Relaxed surfaces of Ti28N33 (Fmmm)

Miller indices refer to the conventional cell with roughly a = 46.7 Å, b = 12.5 Å, c = 4.2 Å. A slab's termination, or an adsorbate's site, needn't be the most stable one. Unless it was free, the lattice is the bulk crystal's, which may come from another functional.

A (100) slab (33 N and 28 Ti atoms), relaxed in r2SCAN:
61
Lattice="4.1779 0 0 -2.089 6.2643 0 0 0 36.1103" pbc="T T F"
N 0 0 7.181
Ti 2.089 0 7.486
N 2.089 2.103 7.512
N 0 4.161 7.512
Ti 0 2.036 7.673
Ti 2.089 4.228 7.673
N 2.089 0 9.327
N 0 2.127 9.585
N 2.089 4.137 9.585
Ti 2.089 1.883 9.688
Ti 0 4.381 9.688
Ti 0 1.884 11.629
Ti 2.089 4.38 11.629
N 2.089 2.136 11.693
N 0 4.128 11.693
N 0 0 11.835
Ti 2.089 2.028 13.696
Ti 0 4.237 13.696
Ti 0 0 13.76
N 0 2.082 13.787
N 2.089 4.183 13.787
N 2.089 0 13.924
N 0 0 15.877
N 2.089 2.094 15.933
N 0 4.17 15.933
Ti 0 2.044 16.046
Ti 2.089 4.22 16.046
Ti 2.089 0 16.052
N 2.089 0 18.055
Ti 2.089 1.961 18.055
N 0 2.148 18.055
N 2.089 4.117 18.055
Ti 0 4.303 18.055
Ti 2.089 0 20.058
Ti 0 2.044 20.064
Ti 2.089 4.22 20.064
N 0 0 20.234
N 2.089 2.094 20.177
N 0 4.17 20.177
N 2.089 0 22.187
N 0 2.082 22.323
N 2.089 4.183 22.323
Ti 0 0 22.35
Ti 2.089 2.028 22.414
Ti 0 4.237 22.414
N 0 0 24.275
N 2.089 2.136 24.417
N 0 4.128 24.417
Ti 0 1.884 24.482
Ti 2.089 4.38 24.482
Ti 2.089 1.883 26.422
Ti 0 4.381 26.422
N 0 2.127 26.525
N 2.089 4.137 26.525
N 2.089 0 26.783
Ti 0 2.036 28.438
Ti 2.089 4.228 28.438
Ti 2.089 0 28.625
N 2.089 2.103 28.598
N 0 4.161 28.598
N 0 0 28.93

A (010) slab (66 N and 56 Ti atoms), relaxed in r2SCAN:
122
Lattice="4.1779 0 0 -2.089 23.3558 0 0 0 25.2541" pbc="T T F"
N 0 0 7.19
N 2.089 6.354 7.305
N 0 8.49 7.314
N 2.089 14.866 7.314
N 0 17.002 7.305
N 2.089 2.123 7.378
N 0 4.266 7.434
N 2.089 10.575 7.43
N 0 12.78 7.43
N 2.089 19.09 7.434
N 0 21.233 7.378
Ti 2.089 0 7.521
Ti 0 2.042 7.529
Ti 2.089 21.314 7.529
Ti 2.089 4.344 7.558
Ti 0 6.428 7.638
Ti 2.089 8.412 7.642
Ti 0 10.48 7.559
Ti 2.089 12.876 7.559
Ti 0 14.944 7.642
Ti 2.089 16.928 7.638
Ti 0 19.012 7.558
N 2.089 0 9.439
Ti 2.089 1.995 9.498
N 0 2.158 9.457
N 2.089 4.147 9.48
Ti 0 4.316 9.532
N 0 6.227 9.475
N 2.089 8.607 9.477
Ti 2.089 10.534 9.535
N 0 10.684 9.477
N 2.089 12.672 9.477
Ti 0 12.822 9.535
N 0 14.749 9.477
N 2.089 17.128 9.475
Ti 2.089 19.04 9.532
N 0 19.209 9.48
N 2.089 21.198 9.457
Ti 0 21.361 9.498
Ti 2.089 0 11.436
Ti 0 6.465 11.404
Ti 2.089 8.385 11.395
Ti 0 14.971 11.395
Ti 2.089 16.891 11.404
N 0 0 11.64
Ti 0 1.998 11.553
N 2.089 2.125 11.591
N 0 4.27 11.581
Ti 2.089 4.364 11.552
N 2.089 6.367 11.636
N 0 8.467 11.626
Ti 0 10.455 11.575
N 2.089 10.574 11.588
N 0 12.782 11.588
Ti 2.089 12.901 11.575
N 2.089 14.888 11.626
N 0 16.989 11.636
Ti 0 18.991 11.552
N 2.089 19.086 11.581
N 0 21.231 11.591
Ti 2.089 21.358 11.553
N 2.089 0 13.614
N 0 6.367 13.619
N 2.089 8.467 13.628
N 0 14.888 13.628
N 2.089 16.989 13.619
Ti 2.089 1.998 13.701
N 0 2.125 13.663
N 2.089 4.27 13.673
Ti 0 4.364 13.702
Ti 2.089 10.455 13.679
N 0 10.574 13.666
N 2.089 12.782 13.666
Ti 0 12.901 13.679
Ti 2.089 18.991 13.702
N 0 19.086 13.673
N 2.089 21.231 13.663
Ti 0 21.358 13.701
Ti 0 0 13.819
Ti 2.089 6.465 13.85
Ti 0 16.891 13.85
Ti 0 8.385 13.859
Ti 2.089 14.971 13.859
Ti 2.089 4.316 15.722
Ti 0 10.534 15.72
Ti 2.089 12.822 15.72
Ti 0 19.04 15.722
N 0 0 15.815
Ti 0 1.995 15.756
N 2.089 2.158 15.797
N 0 4.147 15.774
N 2.089 6.227 15.779
N 0 8.607 15.777
N 2.089 10.684 15.777
N 0 12.672 15.777
N 2.089 14.749 15.777
N 0 17.128 15.779
N 2.089 19.209 15.774
N 0 21.198 15.797
Ti 2.089 21.361 15.756
Ti 2.089 6.428 17.616
Ti 0 8.412 17.613
Ti 2.089 14.944 17.613
Ti 0 16.928 17.616
Ti 0 0 17.733
Ti 2.089 2.042 17.725
Ti 0 4.344 17.696
Ti 2.089 10.48 17.695
Ti 0 12.876 17.695
Ti 2.089 19.012 17.696
Ti 0 21.314 17.725
N 2.089 4.266 17.82
N 0 10.575 17.824
N 2.089 12.78 17.824
N 0 19.09 17.82
N 0 2.123 17.876
N 0 6.354 17.949
N 2.089 8.49 17.94
N 0 14.866 17.94
N 2.089 17.002 17.949
N 2.089 21.233 17.876
N 2.089 0 18.064

A (120) slab (132 N and 112 Ti atoms), relaxed in r2SCAN:
244
Lattice="4.1779 0 0 -2.089 47.1298 0 0 0 30.9694" pbc="T T F"
N 2.089 33.783 7.405
N 0 31.807 7.642
Ti 0 33.685 7.581
N 2.089 29.739 7.848
Ti 2.089 31.786 7.962
Ti 0 29.839 8.186
N 0 27.732 8.31
Ti 2.089 27.822 8.42
N 2.089 25.671 8.546
N 0 23.57 8.625
Ti 0 25.629 8.71
Ti 2.089 23.619 8.964
N 2.089 21.519 9.099
Ti 0 21.612 9.241
N 0 34.502 9.342
N 0 19.438 9.43
Ti 2.089 34.221 9.412
N 2.089 17.368 9.549
Ti 2.089 19.39 9.564
N 2.089 32.394 9.719
N 0 15.269 9.81
Ti 0 17.346 9.901
N 0 30.008 10.021
Ti 2.089 15.39 10.124
N 2.089 13.228 10.19
Ti 0 13.331 10.306
N 2.089 27.967 10.35
Ti 0 28.123 10.391
N 0 11.07 10.461
N 2.089 8.989 10.598
Ti 2.089 10.996 10.603
N 0 26.005 10.608
Ti 2.089 25.859 10.671
N 0 6.873 10.844
Ti 0 8.958 10.94
N 2.089 23.889 10.869
N 2.089 4.822 11.237
Ti 2.089 6.994 11.161
N 0 21.778 11.167
Ti 2.089 21.935 11.193
Ti 0 4.915 11.348
Ti 0 34.448 11.389
N 2.089 34.618 11.418
N 0 2.687 11.462
Ti 0 19.664 11.523
N 2.089 19.817 11.45
N 2.089 0.555 11.566
Ti 2.089 2.624 11.624
N 0 17.766 11.702
Ti 2.089 32.453 11.678
N 0 32.58 11.799
Ti 0 0.601 11.892
Ti 0 30.541 11.891
N 2.089 15.448 11.973
N 2.089 45.607 12.044
N 2.089 30.5 12.15
N 0 13.397 12.232
Ti 0 45.709 12.182
Ti 2.089 13.549 12.275
N 0 28.42 12.406
Ti 2.089 28.513 12.366
N 0 43.496 12.4
N 2.089 11.43 12.483
Ti 2.089 43.43 12.532
Ti 0 11.294 12.558
N 2.089 41.417 12.578
N 0 9.377 12.737
Ti 0 26.165 12.705
N 2.089 26.298 12.719
Ti 2.089 24.169 12.851
N 0 39.328 12.936
Ti 0 41.384 12.9
N 2.089 7.035 13.01
N 0 24.206 13.05
Ti 0 22.214 13.224
N 0 4.976 13.278
Ti 2.089 5.149 13.307
N 2.089 22.099 13.282
N 2.089 37.297 13.328
Ti 2.089 39.432 13.279
N 0 35.09 13.438
Ti 0 37.434 13.445
N 2.089 3.002 13.518
Ti 2.089 19.903 13.526
N 0 19.993 13.546
Ti 2.089 35.018 13.463
Ti 0 2.848 13.579
Ti 0 17.808 13.652
N 0 0.86 13.79
N 2.089 32.935 13.757
Ti 2.089 15.908 13.851
N 2.089 17.933 13.865
Ti 0 32.865 14
N 0 15.858 14.1
N 0 30.831 14.106
N 0 45.853 14.108
Ti 2.089 46.023 14.126
N 2.089 13.772 14.315
Ti 0 13.88 14.289
Ti 2.089 30.955 14.342
N 2.089 43.885 14.408
N 2.089 28.742 14.465
Ti 0 28.852 14.474
Ti 0 43.727 14.487
Ti 2.089 11.492 14.588
N 0 11.607 14.587
Ti 0 9.424 14.672
N 0 41.819 14.698
Ti 2.089 26.467 14.816
N 0 26.593 14.761
Ti 2.089 7.523 14.892
N 2.089 9.532 14.886
N 2.089 24.482 15.003
N 0 7.457 15.141
N 2.089 39.446 15.12
Ti 0 24.504 15.204
N 2.089 5.375 15.345
Ti 0 5.46 15.304
N 0 22.384 15.334
Ti 2.089 22.513 15.359
N 0 37.378 15.393
Ti 2.089 37.521 15.413
Ti 2.089 3.133 15.61
N 0 3.263 15.636
N 2.089 20.271 15.624
Ti 0 35.256 15.556
N 2.089 35.398 15.576
Ti 0 20.187 15.666
Ti 0 1.142 15.765
N 0 18.19 15.828
N 0 33.33 15.849
N 2.089 1.165 15.967
N 2.089 16.115 16.084
Ti 2.089 18.123 16.077
N 2.089 46.183 16.209
Ti 0 46.309 16.153
Ti 0 16.222 16.297
N 2.089 30.957 16.271
N 0 14.039 16.382
Ti 2.089 14.154 16.381
Ti 2.089 29.05 16.482
Ti 2.089 43.924 16.496
N 0 44.034 16.505
N 0 28.891 16.561
Ti 0 41.821 16.627
Ti 0 11.767 16.68
N 2.089 11.874 16.654
Ti 0 26.753 16.843
N 0 9.788 16.87
N 2.089 26.923 16.861
N 2.089 41.945 16.864
Ti 2.089 39.911 16.97
N 2.089 7.713 17.105
Ti 2.089 9.738 17.118
N 0 24.786 17.179
N 0 39.841 17.212
Ti 0 7.838 17.318
N 0 5.653 17.424
Ti 2.089 5.743 17.443
Ti 0 22.799 17.391
N 2.089 22.645 17.451
Ti 2.089 35.342 17.525
N 2.089 37.686 17.531
Ti 0 37.758 17.506
N 0 35.479 17.641
Ti 0 3.432 17.745
N 2.089 3.548 17.688
Ti 2.089 20.497 17.662
N 0 20.67 17.691
Ti 0 33.344 17.69
N 0 1.441 17.919
N 2.089 18.611 17.959
N 2.089 33.448 18.034
Ti 2.089 1.477 18.119
Ti 2.089 31.393 18.069
N 0 16.27 18.233
N 0 46.478 18.251
Ti 2.089 46.611 18.264
Ti 0 14.353 18.412
Ti 0 29.347 18.437
N 0 31.359 18.392
N 2.089 14.216 18.487
N 2.089 29.28 18.569
Ti 0 44.264 18.603
N 2.089 44.356 18.563
Ti 2.089 12.097 18.695
N 0 12.249 18.737
Ti 2.089 27.067 18.787
N 0 42.276 18.819
N 0 27.169 18.925
N 2.089 10.198 18.996
Ti 0 25.045 19.077
Ti 2.089 42.235 19.078
N 2.089 40.196 19.171
N 0 7.88 19.268
Ti 2.089 23.022 19.345
Ti 0 40.323 19.291
Ti 0 5.982 19.447
N 2.089 25.091 19.403
N 2.089 5.829 19.519
N 0 22.959 19.508
Ti 0 20.732 19.621
N 0 38.158 19.551
Ti 2.089 38.328 19.581
N 2.089 20.825 19.732
Ti 2.089 3.711 19.776
N 0 3.869 19.802
Ti 2.089 18.652 19.809
Ti 0 16.688 20.03
N 2.089 1.758 20.101
N 0 18.773 20.126
Ti 0 46.918 20.298
Ti 2.089 14.65 20.366
N 2.089 16.657 20.372
N 2.089 46.772 20.361
N 0 14.576 20.508
Ti 2.089 44.653 20.578
N 0 44.81 20.62
Ti 0 12.316 20.663
Ti 2.089 10.256 20.845
N 2.089 12.418 20.779
N 2.089 42.768 20.948
Ti 0 8.3 21.069
N 0 10.378 21.16
N 0 40.382 21.251
Ti 2.089 6.257 21.406
N 2.089 8.279 21.42
N 0 6.208 21.539
N 2.089 38.274 21.627
Ti 0 38.556 21.557
Ti 0 4.034 21.728
N 2.089 4.128 21.87
Ti 2.089 2.027 22.005
Ti 0 0.017 22.259
N 0 2.077 22.344
N 0 47.105 22.423
Ti 0 44.954 22.549
N 2.089 45.044 22.66
Ti 2.089 42.938 22.783
Ti 0 40.99 23.008
N 0 43.038 23.121
N 2.089 40.97 23.327
Ti 2.089 39.091 23.388
N 0 38.993 23.565

A (110) slab (66 N and 56 Ti atoms), relaxed in r2SCAN:
122
Lattice="4.1779 0 0 0 24.1813 0 0 0 30.2685" pbc="T T F"
N 0 10.965 7.406
Ti 2.089 10.889 7.595
N 2.089 9.03 7.882
Ti 0 9.052 8.204
N 0 6.998 8.331
Ti 2.089 7.141 8.648
N 2.089 5.059 9.035
Ti 0 5.163 9.131
N 2.089 11.92 9.241
Ti 0 11.651 9.343
N 0 3.037 9.534
Ti 2.089 3.011 9.703
N 2.089 0.958 9.896
N 0 9.876 9.87
Ti 0 1.052 10.222
N 2.089 7.535 10.45
N 0 23.165 10.641
Ti 2.089 23.279 10.768
N 0 5.55 11.026
Ti 2.089 5.71 11.047
Ti 2.089 12.122 11.276
N 0 12.296 11.287
N 2.089 21.149 11.251
Ti 0 21.11 11.39
N 2.089 3.635 11.534
Ti 0 3.498 11.614
N 0 19.121 11.666
Ti 0 10.18 11.807
N 2.089 10.319 11.907
Ti 2.089 19.136 11.995
N 0 1.565 12.072
Ti 2.089 8.304 12.234
N 2.089 17.108 12.258
N 0 8.296 12.5
Ti 0 17.256 12.59
N 2.089 23.687 12.657
Ti 0 23.851 12.659
N 0 15.153 12.889
Ti 0 6.349 12.955
N 2.089 6.263 13.006
Ti 2.089 15.295 12.989
N 2.089 12.999 13.248
N 0 21.78 13.203
Ti 0 12.941 13.276
Ti 2.089 21.64 13.299
Ti 2.089 4.067 13.587
N 0 4.2 13.586
N 2.089 19.774 13.735
N 0 10.905 13.811
Ti 0 2.11 13.994
Ti 2.089 10.872 14.065
N 2.089 2.166 14.187
N 2.089 8.864 14.398
N 0 17.508 14.417
Ti 2.089 0.22 14.629
Ti 0 9.018 14.62
N 0 0.105 14.699
N 2.089 15.494 14.929
Ti 0 15.632 14.934
N 0 6.845 15.01
Ti 2.089 6.949 15.007
Ti 2.089 13.417 15.334
N 0 13.556 15.34
Ti 0 22.1 15.261
N 2.089 22.204 15.259
Ti 0 4.649 15.64
N 2.089 4.763 15.57
Ti 2.089 20.032 15.648
N 2.089 11.541 15.851
N 0 20.185 15.871
N 0 2.702 16.082
Ti 0 18.177 16.203
Ti 2.089 2.758 16.274
N 0 9.276 16.534
N 2.089 18.144 16.458
N 2.089 0.668 16.682
Ti 0 0.802 16.681
Ti 0 7.41 16.969
N 0 16.051 17.021
Ti 2.089 16.109 16.992
N 2.089 7.27 17.066
Ti 0 13.754 17.28
Ti 2.089 22.701 17.314
N 0 22.786 17.262
N 2.089 13.897 17.379
Ti 2.089 5.199 17.61
N 0 5.363 17.611
Ti 2.089 11.794 17.679
N 2.089 20.754 17.768
N 0 11.942 18.01
Ti 0 20.745 18.034
N 2.089 3.304 18.196
Ti 0 9.913 18.274
N 0 18.731 18.361
Ti 2.089 18.87 18.461
N 2.089 9.929 18.603
N 0 1.233 18.735
Ti 2.089 1.371 18.654
Ti 2.089 7.94 18.879
N 0 7.901 19.017
N 2.089 16.753 18.982
Ti 0 16.928 18.992
Ti 0 23.34 19.222
N 2.089 23.5 19.243
Ti 0 5.771 19.501
N 2.089 5.885 19.628
N 0 21.514 19.819
Ti 2.089 3.817 20.047
N 0 3.911 20.373
N 2.089 19.174 20.398
Ti 0 1.857 20.565
N 2.089 1.832 20.735
Ti 2.089 17.399 20.925
N 0 17.129 21.027
Ti 2.089 23.886 21.137
N 0 23.99 21.234
Ti 0 21.908 21.621
N 2.089 22.052 21.938
Ti 2.089 19.998 22.065
N 0 20.019 22.387
Ti 0 18.16 22.673
N 2.089 18.084 22.863
